Relaxed surfaces of MnSn3O8 (Pmmm)

Miller indices refer to the conventional cell with roughly a = 6.6 Å, b = 13.1 Å, c = 6.2 Å. A slab's termination, or an adsorbate's site, needn't be the most stable one. Unless it was free, the lattice is the bulk crystal's, which may come from another functional.

A (100) slab (8 Mn, 64 O and 24 Sn atoms, net moment 24 μB), relaxed in r2SCAN+rVV10 with the first 40 atoms held:
96
Lattice="6.2564 0 0 0 13.1363 0 0 0 26.8382" pbc="T T F"
Mn 0 0 11.805
Sn 3.128 0 11.805
O 1.447 1.223 11.805
O 4.809 1.223 11.805
Sn 1.564 3.278 11.805
Sn 4.692 3.278 11.805
O 1.677 5.331 11.805
O 4.579 5.331 11.805
Sn 0 6.568 11.805
Mn 3.128 6.568 11.805
O 1.677 7.805 11.805
O 4.579 7.805 11.805
Sn 1.564 9.859 11.805
Sn 4.692 9.859 11.805
O 1.447 11.914 11.805
O 4.809 11.914 11.805
O 3.128 3.146 13.09
O 0 3.369 13.093
O 0 9.767 13.093
O 3.128 9.99 13.09
O 3.128 6.568 13.745
O 0 6.568 13.821
O 0 0 13.865
O 3.128 0 13.908
Mn 1.546 0 15.107
Mn 4.71 0 15.107
O 1.541 1.875 15.107
O 4.716 1.875 15.107
Sn 0 3.215 15.107
Sn 3.128 3.163 15.107
O 1.59 4.512 15.107
O 4.667 4.512 15.107
Sn 1.588 6.568 15.107
Sn 4.669 6.568 15.107
O 1.59 8.624 15.107
O 4.667 8.624 15.107
Sn 0 9.921 15.107
Sn 3.128 9.973 15.107
O 1.541 11.261 15.107
O 4.716 11.261 15.107
O 0 6.568 7.15
O 3.128 6.568 7.165
O 0 0 7.51
O 3.128 0 7.451
O 1.569 4.419 8.206
O 4.688 4.419 8.206
O 1.569 8.717 8.206
O 4.688 8.717 8.206
Sn 1.564 6.568 8.349
Sn 4.692 6.568 8.349
O 1.56 1.9 8.363
O 4.696 1.9 8.363
O 1.56 11.236 8.363
O 4.696 11.236 8.363
Mn 1.571 0 8.521
Mn 4.685 0 8.521
Sn 0 3.173 8.517
Sn 3.128 3.166 8.511
Sn 0 9.963 8.517
Sn 3.128 9.97 8.511
O 3.128 0 9.765
O 0 6.568 9.766
O 3.128 6.568 9.84
O 0 0 9.877
O 3.128 3.197 10.488
O 0 3.389 10.486
O 0 9.747 10.486
O 3.128 9.94 10.488
O 3.128 0 16.249
O 0 0 16.307
O 0 6.568 16.4
O 3.128 6.568 16.468
O 3.128 3.204 17.137
O 0 3.333 17.134
O 0 9.803 17.134
O 3.128 9.932 17.137
Mn 0 0 18.121
Sn 3.128 0 18.249
Mn 3.128 6.568 18.278
O 1.438 1.18 18.409
O 4.818 1.18 18.409
Sn 0 6.568 18.396
O 1.438 11.957 18.409
O 4.818 11.957 18.409
O 1.69 5.381 18.528
O 4.566 5.381 18.528
O 1.69 7.756 18.528
O 4.566 7.756 18.528
Sn 1.564 3.269 18.567
Sn 4.692 3.269 18.567
Sn 1.564 9.867 18.567
Sn 4.692 9.867 18.567
O 3.128 3.017 19.755
O 0 3.499 19.759
O 0 9.637 19.759
O 3.128 10.119 19.755

A (122) slab (16 Mn, 128 O and 48 Sn atoms, net moment 48 μB), relaxed in r2SCAN+rVV10:
192
Lattice="14.5501 0 0 -2.6902 14.3669 0 0 0 23.8943" pbc="T T F"
O -1.226 8.794 7.067
O 6.229 8.782 7.084
O -0.552 13.725 7.109
O 0.375 1.698 7.15
O 7.807 1.7 7.184
O 5.058 2.901 7.163
O 12.227 2.926 7.228
O 3.254 5.167 7.155
O 0.675 6.493 7.17
O 1.952 12.187 7.292
O 6.954 13.813 7.329
O 8.196 6.518 7.384
O 3.576 10.163 7.395
O 10.756 10.306 7.435
O 10.429 5.285 7.549
O 9.129 12.462 7.565
Sn 6.826 3.184 8.037
Sn -1.018 7.034 8.011
Sn 5.499 10.346 8.016
Sn -1.822 10.376 8.044
Sn 1.211 13.885 8.035
Sn -2.232 14.26 8.015
Sn -0.503 3.205 8.056
Sn 3.387 3.42 8.1
Sn 2.468 6.721 8.063
Sn 6.443 7.057 8.084
Mn 2.029 10.591 8.113
Sn 5.183 14.273 8.082
Sn 10.611 3.408 8.236
Mn 9.26 10.809 8.155
Mn 8.438 14 8.301
Mn 9.708 6.707 8.354
O 5.832 0.112 8.651
O 12.974 0.132 8.7
O 3.239 1.436 8.73
O 6.159 5.055 8.69
O 13.367 5.06 8.718
O 4.44 7.277 8.749
O 1.874 8.62 8.722
O 0.101 10.833 8.72
O 7.388 10.863 8.727
O 4.946 12.278 8.68
O 12.184 12.294 8.727
O 11.566 7.273 8.781
O 1.408 3.708 8.901
O 10.477 1.418 8.984
O 8.668 3.676 8.994
O 9.102 8.486 9.023
O 2.37 11.178 9.786
O 0.736 0.508 9.911
O 6.157 2.695 9.87
O 13.403 2.722 9.903
O 1.921 6.189 9.949
O -0.621 7.686 9.879
O 5.002 9.925 9.917
O 12.204 9.936 9.939
O 9.634 11.225 9.856
O 0.602 13.477 9.908
O 8.136 0.497 9.983
O 3.654 4.103 9.997
O 9.2 6.229 10.03
O 6.791 7.648 9.972
O 7.865 13.556 9.953
O 10.914 4.081 10.125
Sn 6.223 0.828 10.621
Sn 13.359 0.83 10.595
Sn 2.594 0.904 10.645
Mn 1.875 4.409 10.646
Sn 5.579 4.493 10.62
Sn 1.252 8.042 10.606
Sn 4.907 8.017 10.647
Sn 12.03 8.014 10.621
Sn 7.75 11.548 10.65
Sn 0.473 11.586 10.621
Sn 4.215 11.677 10.563
Sn 11.486 11.708 10.616
Mn 9.842 0.921 10.716
Mn 9.151 4.38 10.702
Sn 12.846 4.519 10.666
Mn 8.508 8.057 10.674
O 3.341 13.325 11.324
O 11.529 1.238 11.44
O 9.129 2.527 11.443
O 1.847 2.645 11.411
O 0.174 4.793 11.378
O 7.449 4.767 11.394
O 3.078 8.391 11.425
O 10.201 8.357 11.432
O 7.822 9.669 11.413
O 0.524 9.763 11.44
O 10.625 13.354 11.394
O 4.415 1.25 11.454
O 4.917 6.181 11.494
O 12.171 6.204 11.535
O -1.298 12.083 11.522
O 5.981 12.106 11.48
O 13.925 1.56 12.441
O 2.397 5.094 12.372
O 9.668 5.071 12.415
O 3.478 10.973 12.359
O 10.732 10.996 12.401
O 1.943 0.165 12.483
O 9.211 0.283 12.451
O 6.81 1.571 12.454
O 5.024 3.822 12.501
O 0.575 7.414 12.454
O 7.827 7.508 12.482
O 5.448 8.82 12.463
O 12.571 8.786 12.469
O 0.925 12.384 12.516
O 8.2 12.41 12.5
O 12.308 3.852 12.57
Sn 1.195 1.906 13.25
Mn 8.497 1.889 13.178
Sn 7.899 5.629 13.244
Mn 7.142 9.12 13.22
Sn 10.742 9.16 13.248
Sn 2.804 12.658 13.228
Mn -0.776 12.768 13.248
Mn 6.498 12.797 13.192
Sn 4.981 1.98 13.299
Sn 12.116 1.982 13.273
Sn 4.163 5.468 13.279
Sn 11.434 5.5 13.331
Sn 0.626 5.591 13.273
Sn -0.153 9.135 13.288
Sn 3.619 9.163 13.274
Sn 10.07 12.684 13.274
O 4.735 13.096 13.77
O 10.203 2.313 13.911
O 7.784 3.621 13.942
O 8.858 9.529 13.922
O 6.449 10.948 13.864
O -0.822 10.988 13.946
O 11.996 13.073 13.897
O 4.936 0.088 13.992
O 12.182 0.115 14.024
O 3.054 2.302 13.983
O 0.497 3.7 13.986
O 6.015 5.952 14.039
O 3.445 7.241 13.955
O 10.647 7.252 13.977
O 1.72 9.491 14.015
O 13.279 5.998 14.108
O 7.863 1.392 14.91
O 6.547 8.691 14.871
O 6.981 13.501 14.9
O -0.308 13.469 14.993
O 4.083 9.903 15.114
O 11.209 9.899 15.146
O 0.55 1.374 15.164
O 5.365 2.678 15.194
O 12.507 2.698 15.244
O 3.465 4.883 15.167
O 10.703 4.899 15.215
O 0.998 6.344 15.174
O 8.261 6.313 15.167
O -0.775 8.557 15.172
O 2.282 12.116 15.176
O 9.49 12.122 15.204
Mn 5.942 10.469 15.54
Mn 7.212 3.177 15.593
Mn 6.389 6.368 15.739
Sn 5.038 13.769 15.658
Sn 10.467 2.904 15.812
Mn -0.93 6.586 15.781
Sn 2.921 6.8 15.85
Sn 9.207 10.12 15.81
Sn -1.369 10.456 15.831
Sn -2.288 13.756 15.794
Sn 1.602 13.972 15.839
Sn 3.332 2.916 15.879
Sn -0.112 3.292 15.859
Sn 10.15 6.831 15.878
Sn 2.117 10.142 15.884
Sn 8.823 13.993 15.858
O 6.52 4.715 16.329
O 5.221 11.891 16.345
O 4.893 6.871 16.459
O 12.073 7.013 16.499
O 7.453 10.659 16.51
O 8.696 3.364 16.565
O -0.853 4.99 16.602
O 3.415 1.112 16.744
O 10.533 1.11 16.71
O 0.424 10.683 16.724
O -2.154 12.01 16.739
O 3.422 14.251 16.666
O 10.592 14.276 16.731
O 1.651 3.452 16.786
O 2.325 8.383 16.827
O 9.42 8.394 16.81

A (010) slab (4 Mn, 32 O and 12 Sn atoms, net moment 12 μB), relaxed in r2SCAN+rVV10 with the first 20 atoms held:
48
Lattice="6.2564 0 0 0 6.605 0 0 0 26.7636" pbc="T T F"
O 3.128 1.285 11.509
Sn 3.128 3.302 11.525
O 3.128 5.32 11.509
Sn 1.564 0 11.64
Sn 4.692 0 11.64
Sn 0 3.302 11.578
O 0 1.288 11.731
O 0 5.317 11.731
O 1.59 3.302 12.875
O 4.667 3.302 12.875
O 1.677 0 13.694
O 4.579 0 13.694
Sn 0 0 14.931
Mn 3.128 0 14.931
O 3.128 1.94 14.931
O 0 2.016 14.931
Sn 1.588 3.302 14.931
Sn 4.669 3.302 14.931
O 0 4.589 14.931
O 3.128 4.665 14.931
O 1.41 0 7.174
O 4.847 0 7.174
O 0 2.118 8.234
O 3.128 2.143 8.234
O 0 4.487 8.234
O 3.128 4.462 8.234
Mn 0 0 8.251
Sn 3.128 0 8.313
Mn 1.539 3.302 8.413
Mn 4.717 3.302 8.413
O 1.485 0 9.615
O 4.772 0 9.615
O 1.538 3.302 10.219
O 4.718 3.302 10.219
O 1.664 0 16.166
O 4.592 0 16.166
O 1.581 3.302 16.986
O 4.676 3.302 16.986
Sn 1.58 0 18.155
Sn 4.676 0 18.155
O 0 1.23 18.36
Sn 0 3.302 18.434
O 0 5.375 18.36
O 3.128 1.234 18.487
Sn 3.128 3.302 18.468
O 3.128 5.371 18.487
O 1.549 3.302 19.644
O 4.707 3.302 19.644

A (120) slab (12 Mn, 96 O and 36 Sn atoms, net moment 36 μB), relaxed in r2SCAN+rVV10 with the first 54 atoms held:
144
Lattice="6.2564 0 0 0 18.6297 0 0 0 27.926" pbc="T T F"
O 0 3.222 11.436
O 0 17.252 11.375
O 3.128 17.306 11.428
O 3.128 12.497 11.471
O 1.541 5.703 11.797
O 4.716 5.703 11.797
O 1.677 0.924 11.919
O 4.579 0.924 11.919
O 1.447 10.229 11.929
O 4.809 10.229 11.929
O 1.59 14.89 11.925
O 4.667 14.89 11.925
Sn 0 4.758 12.748
Sn 3.128 4.795 12.71
Sn 0 0.052 12.796
Mn 3.128 0.052 12.796
Mn 0 9.367 12.796
Sn 3.128 9.367 12.796
Sn 0 13.976 12.845
Sn 3.128 13.939 12.882
O 1.59 3.843 13.667
O 4.667 3.843 13.667
O 1.447 8.505 13.663
O 4.809 8.505 13.663
O 1.677 17.81 13.673
O 4.579 17.81 13.673
O 1.541 13.031 13.795
O 4.716 13.031 13.795
O 3.128 6.237 14.121
O 3.128 1.428 14.164
O 0 1.482 14.218
O 0 10.827 14.249
O 0 15.512 14.156
O 0 6.078 14.277
O 3.128 10.858 14.279
O 3.128 15.358 14.317
Sn 1.588 2.394 15.125
Sn 4.669 2.394 15.125
Sn 1.564 7.056 15.12
Sn 4.692 7.056 15.12
Mn 1.546 11.709 15.125
Mn 4.71 11.709 15.125
Sn 1.564 16.362 15.13
Sn 4.692 16.362 15.13
O 3.128 8.059 15.933
O 0 3.306 16.032
O 0 12.59 16.001
O 3.128 12.559 15.97
O 0 17.34 15.973
O 3.128 3.36 16.086
O 0 7.905 16.094
O 3.128 17.18 16.129
O 1.541 10.386 16.455
O 4.716 10.386 16.455
O 1.556 0.632 6.92
O 4.7 0.632 6.92
O 1.57 9.706 7.016
O 4.687 9.706 7.016
O 1.72 14.748 7.239
O 4.536 14.748 7.239
O 1.411 5.674 7.416
O 4.846 5.674 7.416
Sn 0 0.064 8.003
Sn 3.128 0.061 7.981
Sn 0 9.232 8.125
Sn 3.128 9.243 8.141
Sn 0 14.054 8.131
Mn 3.128 14.129 8.179
Sn 3.128 4.919 8.276
Mn 0 5.019 8.328
O 1.635 13.007 8.916
O 4.622 13.007 8.916
O 1.576 17.622 8.906
O 4.681 17.622 8.906
O 1.492 3.819 8.976
O 4.764 3.819 8.976
O 1.557 8.279 9.144
O 4.699 8.279 9.144
O 3.128 1.476 9.434
O 0 10.754 9.455
O 0 1.373 9.559
O 3.128 10.651 9.592
O 3.128 15.309 9.578
O 0 15.374 9.621
O 0 6.181 9.736
O 3.128 6.25 9.769
Sn 1.568 2.373 10.424
Sn 4.688 2.373 10.424
Sn 1.559 11.659 10.442
Sn 4.697 11.659 10.442
Mn 1.56 7.096 10.549
Mn 4.697 7.096 10.549
Sn 1.58 16.338 10.484
Sn 4.677 16.338 10.484
O 3.128 3.35 11.285
O 0 12.632 11.314
O 3.128 7.913 11.361
O 0 7.955 11.389
O 1.442 14.884 16.542
O 4.815 14.884 16.542
O 1.582 0.972 16.635
O 4.674 0.972 16.635
O 1.681 5.616 16.6
O 4.575 5.616 16.6
Sn 0 4.735 17.442
Sn 0 9.472 17.432
Sn 3.128 9.503 17.391
Mn 0 14.013 17.417
Sn 3.128 14.005 17.373
Sn 0 0.046 17.528
Mn 3.128 4.728 17.476
Sn 3.128 0.019 17.561
O 1.663 3.809 18.309
O 4.593 3.809 18.309
O 1.588 8.49 18.302
O 4.669 8.49 18.302
O 1.465 13.117 18.263
O 4.791 13.117 18.263
O 1.544 17.626 18.39
O 4.712 17.626 18.39
O 0 15.272 18.812
O 3.128 5.987 18.889
O 3.128 15.344 18.878
O 0 6.013 18.983
O 0 10.704 19.047
O 3.128 10.788 18.973
O 3.128 1.319 19.119
O 0 1.386 19.061
Mn 1.569 16.294 19.615
Mn 4.688 16.294 19.615
Sn 1.566 7.124 19.792
Sn 4.691 7.124 19.792
Sn 1.58 2.531 19.878
Sn 4.677 2.531 19.878
Sn 1.548 11.879 19.854
Sn 4.708 11.879 19.854
O 0 16.83 20.481
O 3.128 16.908 20.492
O 0 7.757 20.836
O 0 3.224 20.858
O 3.128 7.653 20.876
O 0 12.461 20.943
O 3.128 12.534 20.86
O 3.128 3.134 20.956
